Relaxed surfaces of AuAl5S8 (F-43m)

Miller indices refer to the conventional cell with roughly a = 10.1 Å. A slab's termination, or an adsorbate's site, needn't be the most stable one. Unless it was free, the lattice is the bulk crystal's, which may come from another functional.

A (110) slab with CO added as an adsorbate (30 Al, 6 Au, 1 C, 1 O and 48 S atoms), relaxed in r2SCAN+rVV10 with the first 62 atoms held:
86
Lattice="10.0717 0 0 0 14.2435 0 0 0 25.1347" pbc="T T F"
S 1.462 0.571 5.91
S 6.021 7.038 5.921
S 1.462 7.693 5.91
S 6.021 14.16 5.921
Al 3.827 0.08 6.377
Al 3.827 7.202 6.377
S 3.06 5.097 6.843
S 3.06 12.219 6.843
Al 0.984 5.979 7.446
Al 0.984 13.1 7.446
Al 7.496 0.093 7.634
S 8.886 5.346 7.625
Al 7.496 7.215 7.634
S 8.886 12.468 7.625
S 8.917 1.942 7.811
S 8.917 9.064 7.811
S 3.723 1.695 7.926
Al 1.252 1.751 7.94
S 3.723 8.817 7.926
Al 1.252 8.873 7.94
Au 4.647 4.332 8.324
Au 4.647 11.454 8.324
S 1.375 0 9.373
S 1.177 3.561 9.421
S 1.375 7.122 9.373
S 1.177 10.683 9.421
Al 3.717 0 9.452
Al 3.717 7.122 9.452
Al 8.752 3.561 9.622
Al 8.752 10.683 9.622
S 6.213 0 9.653
S 6.411 3.561 9.701
S 6.213 7.122 9.653
S 6.411 10.683 9.701
Au 0 0 11.317
S 3.859 1.664 11.317
Al 6.355 1.866 11.317
S 8.697 1.945 11.317
Al 2.518 3.561 11.317
S 8.697 5.177 11.317
Al 6.355 5.256 11.317
S 3.859 5.457 11.317
Au 0 7.122 11.317
S 3.859 8.786 11.317
Al 6.355 8.988 11.317
S 8.697 9.067 11.317
Al 2.518 10.683 11.317
S 8.697 12.299 11.317
Al 6.355 12.378 11.317
S 3.859 12.579 11.317
S 6.411 3.561 12.933
S 6.411 10.683 12.933
S 6.213 0 12.982
Al 8.752 3.561 13.012
S 6.213 7.122 12.982
Al 8.752 10.683 13.012
Al 3.717 0 13.183
S 1.177 3.561 13.214
Al 3.717 7.122 13.183
S 1.177 10.683 13.214
S 1.375 0 13.262
S 1.375 7.122 13.262
Au 4.638 11.473 14.295
Al 1.222 1.733 14.698
S 3.701 1.745 14.698
Al 1.274 8.793 14.735
S 3.684 8.913 14.724
S 8.915 1.922 14.829
S 3.564 5.3 14.842
S 8.982 5.288 14.941
S 8.973 9.054 14.879
Al 7.494 0.083 14.99
Al 1.2 5.728 14.973
Al 7.588 7.173 14.961
S 8.878 12.459 15.021
Au 5.76 3.57 15.23
Al 0.984 13.077 15.17
S 3.078 12.266 15.788
Al 3.97 7.156 16.094
Al 3.812 0.126 16.25
S 6.014 0.01 16.72
S 1.454 0.578 16.725
S 6.132 7.102 16.699
S 1.641 7.291 16.671
C 6.353 3.606 17.054
O 6.763 3.614 18.108

A (110) slab with CO added as an adsorbate (30 Al, 6 Au, 1 C, 1 O and 48 S atoms), relaxed in r2SCAN+rVV10 with the first 62 atoms held:
86
Lattice="10.0717 0 0 0 14.2435 0 0 0 25.1347" pbc="T T F"
S 1.462 0.571 5.91
S 6.021 7.038 5.921
S 1.462 7.693 5.91
S 6.021 14.16 5.921
Al 3.827 0.08 6.377
Al 3.827 7.202 6.377
S 3.06 5.097 6.843
S 3.06 12.219 6.843
Al 0.984 5.979 7.446
Al 0.984 13.1 7.446
Al 7.496 0.093 7.634
S 8.886 5.346 7.625
Al 7.496 7.215 7.634
S 8.886 12.468 7.625
S 8.917 1.942 7.811
S 8.917 9.064 7.811
S 3.723 1.695 7.926
Al 1.252 1.751 7.94
S 3.723 8.817 7.926
Al 1.252 8.873 7.94
Au 4.647 4.332 8.324
Au 4.647 11.454 8.324
S 1.375 0 9.373
S 1.177 3.561 9.421
S 1.375 7.122 9.373
S 1.177 10.683 9.421
Al 3.717 0 9.452
Al 3.717 7.122 9.452
Al 8.752 3.561 9.622
Al 8.752 10.683 9.622
S 6.213 0 9.653
S 6.411 3.561 9.701
S 6.213 7.122 9.653
S 6.411 10.683 9.701
Au 0 0 11.317
S 3.859 1.664 11.317
Al 6.355 1.866 11.317
S 8.697 1.945 11.317
Al 2.518 3.561 11.317
S 8.697 5.177 11.317
Al 6.355 5.256 11.317
S 3.859 5.457 11.317
Au 0 7.122 11.317
S 3.859 8.786 11.317
Al 6.355 8.988 11.317
S 8.697 9.067 11.317
Al 2.518 10.683 11.317
S 8.697 12.299 11.317
Al 6.355 12.378 11.317
S 3.859 12.579 11.317
S 6.411 3.561 12.933
S 6.411 10.683 12.933
S 6.213 0 12.982
Al 8.752 3.561 13.012
S 6.213 7.122 12.982
Al 8.752 10.683 13.012
Al 3.717 0 13.183
S 1.177 3.561 13.214
Al 3.717 7.122 13.183
S 1.177 10.683 13.214
S 1.375 0 13.262
S 1.375 7.122 13.262
Au 4.655 4.359 14.341
Au 4.649 11.398 14.319
Al 1.25 1.743 14.696
S 3.726 1.7 14.713
Al 1.147 8.835 14.725
S 8.917 1.917 14.822
S 8.861 9.098 14.771
S 8.916 5.257 14.896
Al 7.618 7.161 14.899
S 3.689 8.703 14.857
Al 7.501 0.078 14.998
S 8.891 12.453 15.01
Al 0.98 5.965 15.178
Al 0.989 13.079 15.174
S 3.065 12.205 15.781
S 3.082 5.146 15.852
Al 3.828 0.07 16.251
Al 4.222 7.089 16.309
S 1.469 0.55 16.72
S 6.354 6.932 16.721
S 0.982 7.653 16.697
S 6.02 14.133 16.706
C 3.202 7.673 17.991
O 2.988 7.993 19.059

A (110) slab (30 Al, 6 Au and 48 S atoms), relaxed in r2SCAN+rVV10 with the first 62 atoms held:
84
Lattice="10.0717 0 0 0 14.2435 0 0 0 25.1347" pbc="T T F"
S 1.462 0.571 5.91
S 6.021 7.038 5.921
S 1.462 7.693 5.91
S 6.021 14.16 5.921
Al 3.827 0.08 6.377
Al 3.827 7.202 6.377
S 3.06 5.097 6.843
S 3.06 12.219 6.843
Al 0.984 5.979 7.446
Al 0.984 13.1 7.446
Al 7.496 0.093 7.634
S 8.886 5.346 7.625
Al 7.496 7.215 7.634
S 8.886 12.468 7.625
S 8.917 1.942 7.811
S 8.917 9.064 7.811
S 3.723 1.695 7.926
Al 1.252 1.751 7.94
S 3.723 8.817 7.926
Al 1.252 8.873 7.94
Au 4.647 4.332 8.324
Au 4.647 11.454 8.324
S 1.375 0 9.373
S 1.177 3.561 9.421
S 1.375 7.122 9.373
S 1.177 10.683 9.421
Al 3.717 0 9.452
Al 3.717 7.122 9.452
Al 8.752 3.561 9.622
Al 8.752 10.683 9.622
S 6.213 0 9.653
S 6.411 3.561 9.701
S 6.213 7.122 9.653
S 6.411 10.683 9.701
Au 0 0 11.317
S 3.859 1.664 11.317
Al 6.355 1.866 11.317
S 8.697 1.945 11.317
Al 2.518 3.561 11.317
S 8.697 5.177 11.317
Al 6.355 5.256 11.317
S 3.859 5.457 11.317
Au 0 7.122 11.317
S 3.859 8.786 11.317
Al 6.355 8.988 11.317
S 8.697 9.067 11.317
Al 2.518 10.683 11.317
S 8.697 12.299 11.317
Al 6.355 12.378 11.317
S 3.859 12.579 11.317
S 6.411 3.561 12.933
S 6.411 10.683 12.933
S 6.213 0 12.982
Al 8.752 3.561 13.012
S 6.213 7.122 12.982
Al 8.752 10.683 13.012
Al 3.717 0 13.183
S 1.177 3.561 13.214
Al 3.717 7.122 13.183
S 1.177 10.683 13.214
S 1.375 0 13.262
S 1.375 7.122 13.262
Au 4.646 4.334 14.31
Au 4.647 11.456 14.31
Al 1.255 1.749 14.695
S 3.726 1.694 14.71
S 3.725 8.815 14.709
Al 1.249 8.871 14.696
S 8.918 1.94 14.825
S 8.916 9.065 14.824
Al 7.496 0.092 14.999
S 8.886 5.343 15.007
Al 7.497 7.215 14.999
S 8.887 12.468 15.012
Al 0.981 5.979 15.189
Al 0.983 13.099 15.188
S 3.055 5.093 15.793
S 3.057 12.214 15.794
Al 3.822 0.078 16.258
Al 3.824 7.2 16.259
S 1.46 0.569 16.726
S 6.018 7.02 16.706
S 1.462 7.691 16.725
S 6.016 14.142 16.707

A (110) slab (30 Al, 6 Au and 48 S atoms), relaxed in HSE06+D4 with the first 62 atoms held:
84
Lattice="10.0717 0 0 0 14.2435 0 0 0 25.1347" pbc="T T F"
S 1.462 0.571 5.91
S 6.021 7.038 5.921
S 1.462 7.693 5.91
S 6.021 14.16 5.921
Al 3.827 0.08 6.377
Al 3.827 7.202 6.377
S 3.06 5.097 6.843
S 3.06 12.219 6.843
Al 0.984 5.979 7.446
Al 0.984 13.1 7.446
Al 7.496 0.093 7.634
S 8.886 5.346 7.625
Al 7.496 7.215 7.634
S 8.886 12.468 7.625
S 8.917 1.942 7.811
S 8.917 9.064 7.811
S 3.723 1.695 7.926
Al 1.252 1.751 7.94
S 3.723 8.817 7.926
Al 1.252 8.873 7.94
Au 4.647 4.332 8.324
Au 4.647 11.454 8.324
S 1.375 0 9.373
S 1.177 3.561 9.421
S 1.375 7.122 9.373
S 1.177 10.683 9.421
Al 3.717 0 9.452
Al 3.717 7.122 9.452
Al 8.752 3.561 9.622
Al 8.752 10.683 9.622
S 6.213 0 9.653
S 6.411 3.561 9.701
S 6.213 7.122 9.653
S 6.411 10.683 9.701
Au 0 0 11.317
S 3.859 1.664 11.317
Al 6.355 1.866 11.317
S 8.697 1.945 11.317
Al 2.518 3.561 11.317
S 8.697 5.177 11.317
Al 6.355 5.256 11.317
S 3.859 5.457 11.317
Au 0 7.122 11.317
S 3.859 8.786 11.317
Al 6.355 8.988 11.317
S 8.697 9.067 11.317
Al 2.518 10.683 11.317
S 8.697 12.299 11.317
Al 6.355 12.378 11.317
S 3.859 12.579 11.317
S 6.411 3.561 12.933
S 6.411 10.683 12.933
S 6.213 0 12.982
Al 8.752 3.561 13.012
S 6.213 7.122 12.982
Al 8.752 10.683 13.012
Al 3.717 0 13.183
S 1.177 3.561 13.214
Al 3.717 7.122 13.183
S 1.177 10.683 13.214
S 1.375 0 13.262
S 1.375 7.122 13.262
Au 4.657 4.331 14.294
Au 4.657 11.453 14.294
Al 1.254 1.749 14.674
S 3.713 1.703 14.684
S 3.713 8.825 14.684
Al 1.254 8.871 14.674
S 8.927 1.937 14.797
S 8.927 9.059 14.797
Al 7.508 0.096 14.97
S 8.892 5.35 14.981
Al 7.508 7.218 14.97
S 8.892 12.471 14.981
Al 0.984 5.978 15.167
Al 0.984 13.1 15.167
S 3.062 5.116 15.75
S 3.062 12.238 15.75
Al 3.825 0.089 16.221
Al 3.825 7.211 16.221
S 1.471 0.572 16.693
S 6.019 7.041 16.667
S 1.471 7.693 16.693
S 6.019 14.163 16.667

A (110) slab with CO added as an adsorbate (30 Al, 6 Au, 1 C, 1 O and 48 S atoms), relaxed in HSE06+D4 with the first 62 atoms held:
86
Lattice="10.0717 0 0 0 14.2435 0 0 0 25.1347" pbc="T T F"
S 1.462 0.571 5.91
S 6.021 7.038 5.921
S 1.462 7.693 5.91
S 6.021 14.16 5.921
Al 3.827 0.08 6.377
Al 3.827 7.202 6.377
S 3.06 5.097 6.843
S 3.06 12.219 6.843
Al 0.984 5.979 7.446
Al 0.984 13.1 7.446
Al 7.496 0.093 7.634
S 8.886 5.346 7.625
Al 7.496 7.215 7.634
S 8.886 12.468 7.625
S 8.917 1.942 7.811
S 8.917 9.064 7.811
S 3.723 1.695 7.926
Al 1.252 1.751 7.94
S 3.723 8.817 7.926
Al 1.252 8.873 7.94
Au 4.647 4.332 8.324
Au 4.647 11.454 8.324
S 1.375 0 9.373
S 1.177 3.561 9.421
S 1.375 7.122 9.373
S 1.177 10.683 9.421
Al 3.717 0 9.452
Al 3.717 7.122 9.452
Al 8.752 3.561 9.622
Al 8.752 10.683 9.622
S 6.213 0 9.653
S 6.411 3.561 9.701
S 6.213 7.122 9.653
S 6.411 10.683 9.701
Au 0 0 11.317
S 3.859 1.664 11.317
Al 6.355 1.866 11.317
S 8.697 1.945 11.317
Al 2.518 3.561 11.317
S 8.697 5.177 11.317
Al 6.355 5.256 11.317
S 3.859 5.457 11.317
Au 0 7.122 11.317
S 3.859 8.786 11.317
Al 6.355 8.988 11.317
S 8.697 9.067 11.317
Al 2.518 10.683 11.317
S 8.697 12.299 11.317
Al 6.355 12.378 11.317
S 3.859 12.579 11.317
S 6.411 3.561 12.933
S 6.411 10.683 12.933
S 6.213 0 12.982
Al 8.752 3.561 13.012
S 6.213 7.122 12.982
Al 8.752 10.683 13.012
Al 3.717 0 13.183
S 1.177 3.561 13.214
Al 3.717 7.122 13.183
S 1.177 10.683 13.214
S 1.375 0 13.262
S 1.375 7.122 13.262
Au 4.645 11.449 14.29
Al 1.223 1.733 14.678
S 3.694 1.75 14.671
Al 1.276 8.794 14.716
S 3.678 8.914 14.698
S 8.923 1.917 14.802
S 3.564 5.308 14.812
S 8.99 5.289 14.912
Al 7.598 7.172 14.926
S 8.981 9.049 14.85
Al 7.503 0.084 14.96
Al 1.204 5.722 14.952
S 8.883 12.462 14.993
Al 0.986 13.074 15.148
Au 5.707 3.572 15.206
S 3.078 12.278 15.749
Al 3.974 7.16 16.061
Al 3.81 0.129 16.211
S 1.652 7.29 16.637
S 6.011 0.014 16.677
S 1.463 0.579 16.691
S 6.134 7.104 16.657
C 6.326 3.6 17.039
O 6.739 3.602 18.084
